Relaxed structures from a DFT study of B on C's site next to interstitial H in SiC (F-43m)

They can include metastable forms and reference structures, such as a clean host or a free molecule. Learned potentials proposed many of the starting structures, and made any amorphous part.

A periodic cell (BC127HSi128, charge +1, net moment 1 μB), relaxed in HSE06:
257
Lattice="-8.6979 8.6979 8.6979 8.6979 -8.6979 8.6979 8.6979 8.6979 -8.6979" pbc="T T T"
C 7.61 5.433 -5.433
C 9.802 7.582 -5.422
Si 6.516 6.505 -4.344
Si 10.893 6.5 -4.339
Si 8.743 8.571 -4.222
C 7.611 3.26 -3.261
C 5.431 5.43 -3.259
C 9.788 5.428 -3.255
C 3.261 7.61 -3.262
C 5.428 9.782 -3.253
C 7.591 7.561 -3.212
Si 8.697 2.173 -2.173
Si 6.523 4.343 -2.172
Si 10.876 4.342 -2.17
Si 4.347 6.523 -2.174
Si 6.516 8.693 -2.156
Si 4.334 10.876 -2.163
Si 8.703 6.49 -2.142
C 7.61 1.086 -1.087
C 5.436 3.26 -1.088
C 9.785 3.258 -1.084
C 14.129 3.264 -1.094
C 3.262 5.438 -1.089
C 7.608 5.42 -1.071
C 5.431 7.608 -1.081
C 9.788 7.603 -1.079
C 3.258 9.784 -1.084
C 7.61 9.782 -1.084
C 1.086 11.959 -1.087
Si 4.349 0.001 -0.001
Si 8.696 0 0
Si 2.195 2.185 -0.024
Si 6.523 2.173 0.001
Si 10.87 2.173 0.001
Si 15.214 2.179 -0.019
Si 8.698 4.339 0.01
Si 4.354 4.353 -0.004
Si 2.178 6.531 -0.005
Si 6.523 6.52 0.006
Si 10.875 6.518 0.007
Si 4.347 8.698 0.004
Si 8.7 8.694 0.006
Si 2.171 10.873 0.003
Si 0 13.044 0.001
Si 2.173 15.221 0
C 3.258 -1.087 1.087
C 7.61 -1.087 1.087
C 11.958 -1.087 1.087
C 1.104 1.101 1.059
C 5.434 1.086 1.087
C 9.784 1.086 1.088
C 14.125 1.091 1.078
C 3.267 3.267 1.082
C 7.609 3.256 1.092
C 11.959 3.262 1.087
C 1.09 5.444 1.08
C 5.436 5.437 1.089
C 9.785 5.433 1.091
C -1.087 7.612 1.086
C 3.261 7.613 1.088
C 7.611 7.61 1.089
C 1.086 9.785 1.087
C 5.436 9.785 1.088
C -1.088 11.96 1.087
C 3.262 11.958 1.087
C 1.089 14.131 1.088
C -1.069 16.299 1.077
Si 0.045 2.301 2.047
Si 15.166 -0.057 2.117
Si 4.349 -2.176 2.176
Si 8.696 -2.174 2.175
Si 2.177 0.001 2.176
Si 6.521 0 2.175
Si 10.867 -0.001 2.174
Si 4.35 2.177 2.172
Si 8.696 2.172 2.176
Si 13.035 2.175 2.174
Si 6.523 4.348 2.176
Si 10.87 4.348 2.176
Si 2.195 4.372 2.164
Si 0.002 6.529 2.171
Si 4.354 6.53 2.174
Si 8.697 6.522 2.176
Si -2.173 8.699 2.175
Si 2.174 8.699 2.175
Si 6.525 8.699 2.175
Si 0 10.872 2.175
Si 4.35 10.871 2.176
Si -2.175 13.042 2.175
Si 2.177 13.042 2.176
Si 0.005 15.208 2.182
C 1.104 3.29 3.247
C 7.61 -3.261 3.261
C 5.434 -1.087 3.261
C 9.784 -1.087 3.261
C 14.126 -1.096 3.265
B -1.039 1.087 3.261
H 0.142 1.089 3.264
C 3.259 1.087 3.262
C 7.609 1.087 3.262
C 11.957 1.087 3.262
C 5.434 3.261 3.262
C 9.784 3.261 3.262
C -1.088 5.439 3.259
C 3.27 5.446 3.262
C 7.61 5.435 3.262
C -3.261 7.611 3.261
C 1.087 7.612 3.262
C 5.439 7.614 3.262
C -1.086 9.785 3.262
C 3.261 9.785 3.262
C -3.261 11.959 3.262
C 1.087 11.959 3.261
Si 8.697 -4.347 4.347
Si 6.523 -2.173 4.347
Si 10.87 -2.174 4.347
Si 8.696 0.002 4.347
Si 13.035 -0.001 4.349
Si 2.178 2.173 4.347
Si 6.521 2.174 4.348
Si 10.867 2.175 4.349
Si 8.696 4.349 4.348
Si 0.005 4.362 4.341
Si 4.349 4.35 4.347
Si -2.175 6.528 4.348
Si 2.177 6.528 4.347
Si 6.523 6.524 4.348
Si -4.348 8.699 4.348
Si 0 8.699 4.348
Si 4.35 8.699 4.348
Si -2.173 10.871 4.348
Si 2.174 10.871 4.348
Si 4.35 -0.002 4.351
Si -2.23 2.231 4.406
Si 13.032 4.361 4.353
Si 0.002 13.041 4.353
C 7.611 -5.435 5.434
C 5.436 -3.262 5.434
C 9.785 -3.258 5.433
C 3.267 -1.092 5.441
C 7.609 -1.082 5.431
C 5.434 1.088 5.436
C 9.784 1.088 5.435
C -1.069 3.272 5.446
C 3.258 3.261 5.436
C 7.61 3.261 5.436
C 11.958 3.262 5.436
C -3.262 5.436 5.435
C 1.089 5.439 5.436
C 5.436 5.436 5.437
C 9.784 5.436 5.436
C -5.436 7.61 5.434
C -1.088 7.611 5.436
C 3.262 7.613 5.436
C 7.61 7.611 5.436
C -3.259 9.785 5.433
C 1.086 9.785 5.436
C 5.436 9.785 5.436
C 3.261 11.957 5.435
C 1.104 1.073 5.465
Si 6.523 -4.346 6.517
Si 10.875 -4.344 6.516
Si 4.354 -2.178 6.527
Si 8.698 -2.164 6.513
Si 2.195 -0.01 6.547
Si 6.523 0.001 6.522
Si 10.87 0.001 6.523
Si 0.005 2.167 6.536
Si 4.349 2.173 6.525
Si 8.696 2.174 6.523
Si 2.173 4.349 6.523
Si 6.521 4.346 6.521
Si -2.184 4.361 6.535
Si 10.868 4.351 6.525
Si -4.352 6.527 6.525
Si 0 6.526 6.522
Si 4.346 6.522 6.52
Si 8.698 6.524 6.52
Si -2.175 8.699 6.523
Si 2.171 8.698 6.52
Si 6.523 8.698 6.518
Si -4.344 10.873 6.517
Si 4.347 10.872 6.519
C 7.61 -7.608 7.607
C 9.788 -5.429 7.602
C 3.262 -3.263 7.612
C 7.608 -3.245 7.594
C 5.436 -1.085 7.611
C 9.785 -1.084 7.607
C 3.27 1.088 7.621
C 7.61 1.088 7.61
C -3.262 3.261 7.61
C 1.089 3.261 7.613
C 5.436 3.262 7.61
C -5.437 5.436 7.61
C -1.085 5.438 7.612
C 3.261 5.436 7.611
C 7.613 5.434 7.609
C -7.609 7.611 7.608
C -3.262 7.61 7.611
C 1.086 7.611 7.61
C 5.436 7.612 7.611
C -5.428 9.785 7.6
C 3.258 9.786 7.607
Si 4.347 -4.348 8.697
Si 8.703 -4.316 8.665
Si 6.523 -2.169 8.695
Si 4.354 -0.001 8.704
Si 8.697 0.002 8.696
Si -2.175 2.174 8.703
Si 2.177 2.173 8.702
Si 6.523 2.173 8.698
Si 0 4.348 8.701
Si 4.346 4.346 8.696
Si -4.352 4.35 8.701
Si -2.177 6.526 8.7
Si 2.17 6.521 8.696
Si 6.514 6.511 8.686
Si 4.334 8.694 8.686
C 7.591 -5.386 9.735
C 5.431 -3.255 9.782
C 3.261 -1.086 9.787
C 1.087 1.087 9.786
C 5.439 1.088 9.788
C -1.088 3.262 9.785
C 3.262 3.262 9.787
C -3.262 5.436 9.784
C 1.086 5.436 9.785
C 5.436 5.436 9.786
Si 6.516 -4.33 10.867
Si 4.347 -2.17 10.873
Si 2.174 0 10.874
Si 0 2.174 10.873
Si 4.35 2.173 10.873
Si -2.175 4.349 10.873
Si 2.171 4.346 10.872
Si 4.334 6.512 10.868
C 5.428 -5.427 11.956
C 3.258 -3.258 11.958
C 1.086 -1.087 11.96
C -1.086 1.087 11.959
C 3.262 1.087 11.959
C -3.259 3.259 11.959
C 1.086 3.261 11.959
C -5.428 5.426 11.959
C 3.258 5.433 11.961
Si 2.171 -2.172 13.047
Si 0 0 13.046
Si -2.173 2.174 13.046
Si 2.174 2.174 13.045
Si -4.344 4.343 13.047
Si 4.347 4.344 13.046
C 1.087 1.087 14.133
C 3.261 3.261 14.132
Si 2.177 0.001 15.217
Si 0.002 2.178 15.215
Si 0.005 0.008 17.382

A periodic cell (BC127HSi128), relaxed in HSE06:
257
Lattice="-8.6979 8.6979 8.6979 8.6979 -8.6979 8.6979 8.6979 8.6979 -8.6979" pbc="T T T"
C 7.605 7.625 -7.604
Si 8.701 6.574 -6.473
C 7.605 5.442 -5.422
C 11.968 5.422 -5.408
C 5.436 7.612 -5.434
Si 4.352 4.351 -4.351
Si 8.687 4.35 -4.336
Si 6.519 6.525 -4.342
Si 4.348 8.698 -4.349
C 7.606 3.259 -3.254
C 11.96 3.255 -3.254
C 5.433 5.437 -3.257
C 9.784 5.435 -3.257
C 3.262 7.608 -3.263
C 7.61 7.615 -3.257
C 5.435 9.786 -3.261
Si 4.351 2.18 -2.179
Si 8.697 2.172 -2.169
Si 13.048 2.17 -2.168
Si 6.521 4.35 -2.171
Si 10.872 4.347 -2.171
Si 4.347 6.523 -2.173
Si 8.696 6.526 -2.172
Si 6.522 8.7 -2.172
Si 4.346 10.871 -2.176
C 3.262 1.095 -1.094
C 7.61 1.086 -1.085
C 11.96 1.083 -1.083
C 5.435 3.263 -1.086
C 9.785 3.26 -1.085
C 3.26 5.436 -1.087
C 7.611 5.436 -1.086
C 5.436 7.609 -1.086
C 3.264 9.779 -1.089
C 5.428 11.961 -1.086
Si 4.36 0.019 -0.004
Si 8.696 -0.002 0.002
Si 13.05 -0.002 0.002
Si 2.174 2.178 -0.002
Si 6.526 2.179 0
Si 10.872 2.172 0.002
Si 0.001 4.35 0.001
Si 4.347 4.35 0.001
Si 8.699 4.349 0.001
Si 2.173 6.523 0
Si 6.524 6.523 0.001
Si 4.35 8.694 0
Si 2.175 10.862 -0.002
Si 6.52 10.873 0.001
Si 4.341 13.048 0.001
C 3.27 -1.06 1.073
C 7.606 -1.089 1.087
C 11.962 -1.089 1.088
C 1.086 1.092 1.086
C 5.442 1.096 1.087
C 9.784 1.085 1.088
C 14.131 1.092 1.088
C -1.087 3.263 1.087
C 3.261 3.263 1.087
C 7.612 3.264 1.088
C 11.958 3.262 1.088
C 1.088 5.436 1.087
C 5.435 5.436 1.087
C 9.785 5.436 1.087
C -1.087 7.609 1.087
C 3.261 7.609 1.087
C 7.613 7.609 1.087
C 1.086 9.781 1.088
C 5.442 9.776 1.088
C 3.27 11.932 1.102
B 1.094 14.134 1.087
H 2.278 14.13 1.084
Si 13.051 -2.175 2.174
Si 2.175 0.011 2.177
Si 6.52 0 2.173
Si 10.873 -0.003 2.173
Si 15.217 0.007 2.177
Si -0.001 2.177 2.177
Si 4.35 2.178 2.175
Si 8.697 2.173 2.174
Si 13.045 2.176 2.174
Si -2.174 4.349 2.174
Si 2.173 4.349 2.175
Si 6.524 4.35 2.174
Si 10.871 4.348 2.174
Si 0.001 6.523 2.174
Si 4.347 6.522 2.174
Si 8.699 6.523 2.174
Si 2.174 8.694 2.176
Si 6.526 8.693 2.174
Si -0.01 10.86 2.174
Si 4.36 10.854 2.179
Si -2.164 13.05 2.172
Si 2.198 12.938 2.284
C 7.606 -3.262 3.26
C 11.962 -3.261 3.26
C 1.098 -1.051 3.298
C 5.428 -1.089 3.26
C 9.784 -1.092 3.257
C -1.088 1.092 3.266
C 3.264 1.094 3.264
C 7.608 1.084 3.26
C 11.96 1.086 3.26
C -3.262 3.262 3.26
C 1.086 3.263 3.264
C 5.436 3.263 3.261
C 9.784 3.26 3.26
C -1.085 5.436 3.26
C 3.26 5.436 3.261
C 7.611 5.436 3.261
C 1.087 7.609 3.264
C 5.435 7.609 3.26
C -1.092 9.778 3.265
C 3.262 9.777 3.269
C 1.065 11.911 3.31
C -3.257 11.962 3.26
C 5.436 11.956 3.266
Si 8.696 -4.347 4.347
Si 6.52 -2.176 4.349
Si 10.873 -2.176 4.346
Si 8.697 -0.007 4.342
Si 6.522 2.173 4.347
Si 10.872 2.171 4.345
Si 4.347 4.349 4.348
Si 8.696 4.347 4.347
Si -2.172 6.523 4.344
Si 6.521 6.522 4.346
Si -2.175 10.872 4.349
Si 4.36 -4.354 4.368
Si 2.175 -2.172 4.36
Si 0.001 0.018 4.367
Si 4.346 0.002 4.351
Si -2.176 2.177 4.351
Si 2.174 2.178 4.353
Si -0.001 4.35 4.351
Si 2.174 6.522 4.351
Si -0.001 8.693 4.352
Si 4.35 8.692 4.353
Si 2.175 10.844 4.377
C 7.61 -5.434 5.435
C 11.96 -5.432 5.432
C 5.442 -3.262 5.446
C 9.784 -3.261 5.434
C 3.264 -1.085 5.443
C 7.608 -1.089 5.433
C 1.088 1.1 5.45
C 5.435 1.087 5.436
C 9.786 1.074 5.423
C -1.09 3.264 5.439
C 3.262 3.264 5.438
C 7.61 3.257 5.432
C 11.962 3.26 5.43
C -3.256 5.436 5.427
C 1.086 5.436 5.439
C 5.433 5.435 5.432
C 9.784 5.437 5.432
C -1.088 7.608 5.437
C 3.263 7.607 5.441
C 7.606 7.613 5.429
C -3.262 9.786 5.435
C 5.436 9.784 5.438
C 1.084 9.769 5.453
Si 8.697 -6.518 6.521
Si 6.526 -4.349 6.528
Si 10.872 -4.347 6.521
Si 4.35 -2.174 6.528
Si 8.697 -2.175 6.522
Si 2.174 0.004 6.528
Si 6.522 -0.003 6.522
Si 10.872 -0.004 6.52
Si -0.001 2.182 6.531
Si 4.348 2.174 6.524
Si 8.699 2.156 6.505
Si 6.519 4.347 6.517
Si 10.873 4.346 6.513
Si -2.178 4.35 6.524
Si 2.175 4.35 6.526
Si -4.338 6.528 6.505
Si -0.002 6.522 6.526
Si 4.352 6.521 6.526
Si 8.688 6.523 6.511
Si -2.173 8.7 6.522
Si 2.175 8.688 6.533
Si 6.523 8.698 6.524
C 7.606 -7.603 7.608
C 5.435 -5.435 7.613
C 9.785 -5.434 7.609
C 3.261 -3.262 7.612
C 7.612 -3.262 7.613
C 1.086 -1.086 7.612
C 5.436 -1.088 7.613
C 9.784 -1.089 7.609
C -1.09 1.09 7.613
C 3.262 1.089 7.613
C 7.61 1.083 7.606
C 9.796 3.225 7.575
C 1.087 3.267 7.616
C 5.436 3.26 7.609
C -1.092 5.436 7.613
C 3.264 5.436 7.613
C 7.604 5.43 7.596
C -5.428 5.45 7.583
C -3.261 7.615 7.607
C 1.086 7.605 7.617
C 5.441 7.609 7.613
Si 8.7 4.299 8.648
Si -6.5 6.633 8.589
Si 8.688 -8.685 8.699
Si 6.521 -6.52 8.699
Si 4.347 -4.349 8.699
Si 2.173 -2.174 8.699
Si 6.524 -2.175 8.699
Si -0.001 0.002 8.699
Si 4.347 -0.001 8.699
Si 8.696 -0.003 8.696
Si 2.175 2.177 8.699
Si 6.519 2.167 8.696
Si 4.353 4.349 8.698
Si -0.002 4.351 8.7
Si -2.18 6.524 8.697
Si 2.176 6.521 8.701
Si 6.534 6.52 8.701
C 5.435 -3.262 9.785
C 3.26 -1.088 9.785
C 1.086 1.09 9.785
C 5.433 1.083 9.784
C 7.604 3.247 9.779
C -1.092 3.263 9.785
C 3.264 3.264 9.785
C -3.27 5.436 9.785
C 1.086 5.436 9.785
C 5.441 5.436 9.785
Si 4.347 -2.175 10.872
Si 2.174 0.002 10.871
Si 6.521 -0.003 10.871
Si -0.002 2.177 10.871
Si 4.352 2.177 10.87
Si -2.18 4.348 10.873
Si 2.176 4.352 10.87
Si -4.358 6.522 10.871
Si -0.002 6.521 10.871
C 3.261 -3.262 11.959
C 1.087 -1.085 11.958
C 5.435 -1.089 11.958
C -1.088 1.088 11.957
C 3.263 1.092 11.956
C 1.086 3.268 11.954
Si 4.35 -4.349 13.043
Si 2.174 -2.173 13.044
Si -0.001 0.003 13.042
Si 4.351 0.004 13.041
Si -2.173 2.173 13.049
Si 2.175 2.184 13.037
C 3.262 -1.08 14.126
C 1.084 1.104 14.118
Si 2.176 0.028 15.193
C 1.065 -1.039 16.26

A periodic cell (BC127HSi128, charge +1, net moment 1 μB), relaxed in DD-r2SCAN (15.3% exact exchange):
257
Lattice="-8.6886 8.6886 8.6886 8.6886 -8.6886 8.6886 8.6886 8.6886 -8.6886" pbc="T T T"
C 7.601 5.427 -5.427
C 9.791 7.574 -5.416
Si 8.69 4.338 -4.34
Si 6.51 6.498 -4.339
Si 10.881 6.493 -4.334
Si 8.733 8.563 -4.219
C 7.602 3.257 -3.257
C 5.425 5.424 -3.255
C 9.777 5.422 -3.251
C 3.257 7.602 -3.258
C 3.256 11.947 -3.258
C 7.584 7.553 -3.209
C 5.421 9.771 -3.249
Si 8.688 2.17 -2.17
Si 6.516 4.339 -2.169
Si 10.864 4.337 -2.167
Si 4.342 6.516 -2.171
Si 6.51 8.683 -2.153
Si 4.329 10.865 -2.16
Si 8.694 6.484 -2.139
C 7.601 1.085 -1.085
C 5.43 3.256 -1.086
C 9.774 3.255 -1.083
C 14.114 3.261 -1.092
C 3.259 5.432 -1.088
C 7.6 5.415 -1.07
C 5.425 7.6 -1.08
C 9.777 7.595 -1.078
C 3.254 9.774 -1.082
C 7.601 9.772 -1.083
C 1.085 11.946 -1.086
Si 4.345 0.001 -0.001
Si 8.687 0 0
Si 2.192 2.182 -0.023
Si 6.516 2.171 0.001
Si 10.858 2.171 0.001
Si 15.198 2.177 -0.018
Si 4.349 4.348 -0.004
Si 8.688 4.334 0.01
Si 2.175 6.524 -0.005
Si 6.516 6.513 0.006
Si 10.864 6.511 0.008
Si 4.342 8.689 0.005
Si 8.69 8.685 0.006
Si 2.169 10.861 0.003
Si 0 13.03 0.001
Si 2.17 15.205 0
C 3.254 -1.086 1.086
C 7.602 -1.086 1.086
C 11.945 -1.086 1.086
C 1.103 1.1 1.058
C 5.428 1.085 1.087
C 9.773 1.085 1.087
C 14.109 1.089 1.077
C 3.263 3.263 1.081
C 7.6 3.253 1.091
C 11.945 3.258 1.086
C 1.089 5.439 1.079
C 5.43 5.431 1.088
C 9.774 5.427 1.09
C -1.086 7.604 1.085
C 3.258 7.605 1.087
C 7.602 7.601 1.088
C 1.085 9.775 1.087
C 5.43 9.775 1.087
C -1.087 11.947 1.086
C 3.258 11.945 1.086
C 1.088 14.116 1.087
C -1.068 16.282 1.077
Si 0.045 2.297 2.047
Si 15.147 -0.058 2.115
Si 4.345 -2.174 2.174
Si 8.687 -2.172 2.173
Si 2.176 0.001 2.173
Si 6.514 0 2.173
Si 10.855 -0.001 2.172
Si 4.345 2.174 2.17
Si 8.686 2.17 2.174
Si 13.02 2.173 2.172
Si 6.516 4.343 2.174
Si 10.858 4.344 2.174
Si 2.192 4.368 2.162
Si 0.002 6.522 2.168
Si 4.349 6.523 2.172
Si 8.688 6.515 2.174
Si -2.171 8.69 2.173
Si 2.172 8.69 2.173
Si 6.518 8.689 2.173
Si -0.001 10.86 2.173
Si 4.345 10.86 2.174
Si -2.173 13.028 2.173
Si 2.174 13.028 2.174
Si 0.005 15.192 2.18
C 1.103 3.286 3.244
C 7.601 -3.258 3.258
C 5.428 -1.086 3.258
C 9.773 -1.085 3.258
C 14.109 -1.095 3.262
B -1.042 1.086 3.258
H 0.133 1.088 3.26
C 3.255 1.086 3.258
C 7.601 1.086 3.258
C 11.944 1.086 3.258
C 5.428 3.258 3.259
C 9.773 3.258 3.259
C -1.087 5.433 3.256
C 3.266 5.44 3.259
C 7.601 5.43 3.259
C -3.258 7.603 3.258
C 1.086 7.603 3.258
C 5.433 7.605 3.259
C -1.085 9.775 3.258
C 3.258 9.775 3.258
C -3.258 11.946 3.259
C 1.086 11.946 3.259
C 3.266 14.109 3.258
Si 8.688 -4.343 4.343
Si 6.516 -2.171 4.343
Si 10.858 -2.172 4.343
Si 4.345 -0.002 4.347
Si 8.686 0.002 4.343
Si 13.02 -0.001 4.345
Si 2.176 2.171 4.343
Si 6.514 2.172 4.344
Si 10.855 2.173 4.345
Si 4.345 4.346 4.343
Si 8.687 4.344 4.344
Si 0.005 4.357 4.337
Si 13.018 4.357 4.349
Si -2.173 6.521 4.344
Si 2.174 6.521 4.343
Si 6.516 6.517 4.344
Si -4.344 8.69 4.343
Si -0.001 8.689 4.344
Si 4.345 8.69 4.343
Si -2.171 10.86 4.344
Si 2.172 10.859 4.344
Si -2.23 2.23 4.402
C 7.602 -5.429 5.429
C 5.43 -3.259 5.429
C 9.774 -3.255 5.427
C 3.263 -1.091 5.436
C 7.6 -1.081 5.426
C 5.428 1.087 5.43
C 9.773 1.087 5.43
C -1.068 3.268 5.44
C 3.254 3.258 5.43
C 7.602 3.258 5.43
C -3.259 5.43 5.43
C 1.088 5.433 5.43
C 5.43 5.43 5.431
C 9.774 5.431 5.43
C -5.43 7.602 5.429
C -1.087 7.603 5.431
C 3.258 7.604 5.431
C 7.602 7.602 5.431
C -3.256 9.774 5.428
C 1.085 9.774 5.43
C 5.43 9.775 5.43
C 3.258 11.945 5.43
C 1.103 1.072 5.459
Si 8.69 -6.513 6.511
Si 6.516 -4.341 6.511
Si 10.864 -4.339 6.509
Si 4.349 -2.176 6.52
Si 8.688 -2.162 6.507
Si 2.192 -0.01 6.54
Si 6.516 0.001 6.516
Si 10.858 0.001 6.516
Si 0.005 2.164 6.53
Si 4.345 2.171 6.518
Si 8.687 2.172 6.517
Si 2.17 4.344 6.517
Si 6.513 4.342 6.514
Si 10.856 4.346 6.519
Si -2.182 4.357 6.529
Si -4.347 6.52 6.518
Si 0 6.519 6.516
Si 4.341 6.515 6.513
Si 8.688 6.518 6.514
Si -2.172 8.69 6.516
Si 2.169 8.688 6.514
Si 6.516 8.689 6.512
Si -4.339 10.861 6.51
Si 4.342 10.86 6.512
C 7.601 -7.6 7.6
C 9.777 -5.423 7.594
C 3.259 -3.26 7.605
C 7.6 -3.243 7.587
C 5.43 -1.084 7.603
C 9.774 -1.083 7.6
C 3.266 1.086 7.613
C 7.601 1.087 7.602
C -3.259 3.257 7.603
C 1.088 3.258 7.605
C 5.429 3.259 7.603
C -5.431 5.43 7.603
C -1.084 5.432 7.604
C 3.257 5.43 7.603
C 7.605 5.429 7.601
C -7.601 7.603 7.6
C -3.259 7.602 7.603
C 1.085 7.603 7.603
C 5.43 7.603 7.603
C -5.422 9.774 7.593
C 3.254 9.776 7.599
Si 4.342 -4.344 8.688
Si 8.694 -4.312 8.656
Si 6.516 -2.166 8.686
Si 4.349 -0.001 8.695
Si 8.688 0.002 8.687
Si -2.173 2.172 8.694
Si 2.174 2.171 8.693
Si 6.516 2.171 8.689
Si -4.347 4.346 8.692
Si 0 4.343 8.692
Si 4.341 4.341 8.687
Si -2.175 6.519 8.691
Si 2.167 6.514 8.687
Si 6.507 6.504 8.676
Si 4.329 8.685 8.677
C 7.584 -5.381 9.726
C 5.425 -3.252 9.772
C 3.258 -1.085 9.777
C 1.086 1.086 9.776
C 5.433 1.087 9.778
C -1.087 3.258 9.775
C 3.258 3.258 9.777
C -3.259 5.43 9.774
C 1.085 5.43 9.775
C 5.43 5.43 9.776
Si 6.51 -4.326 10.856
Si 4.342 -2.168 10.861
Si 2.172 0 10.862
Si -0.001 2.172 10.862
Si 4.345 2.171 10.862
Si -2.172 4.344 10.862
Si 2.169 4.341 10.861
Si 4.329 6.504 10.857
C 5.421 -5.421 11.944
C 3.254 -3.255 11.946
C 1.085 -1.086 11.947
C -1.085 1.086 11.947
C 3.258 1.086 11.947
C -3.256 3.255 11.946
C 1.085 3.258 11.947
C 3.254 5.427 11.948
Si 2.169 -2.169 13.033
Si -0.001 0 13.032
Si -2.171 2.171 13.032
Si 2.172 2.172 13.032
Si -4.339 4.338 13.034
Si 4.342 4.34 13.033
C 1.086 1.086 14.118
C 3.258 3.257 14.117
Si 2.174 0.002 15.201
Si 0.005 0.008 17.364
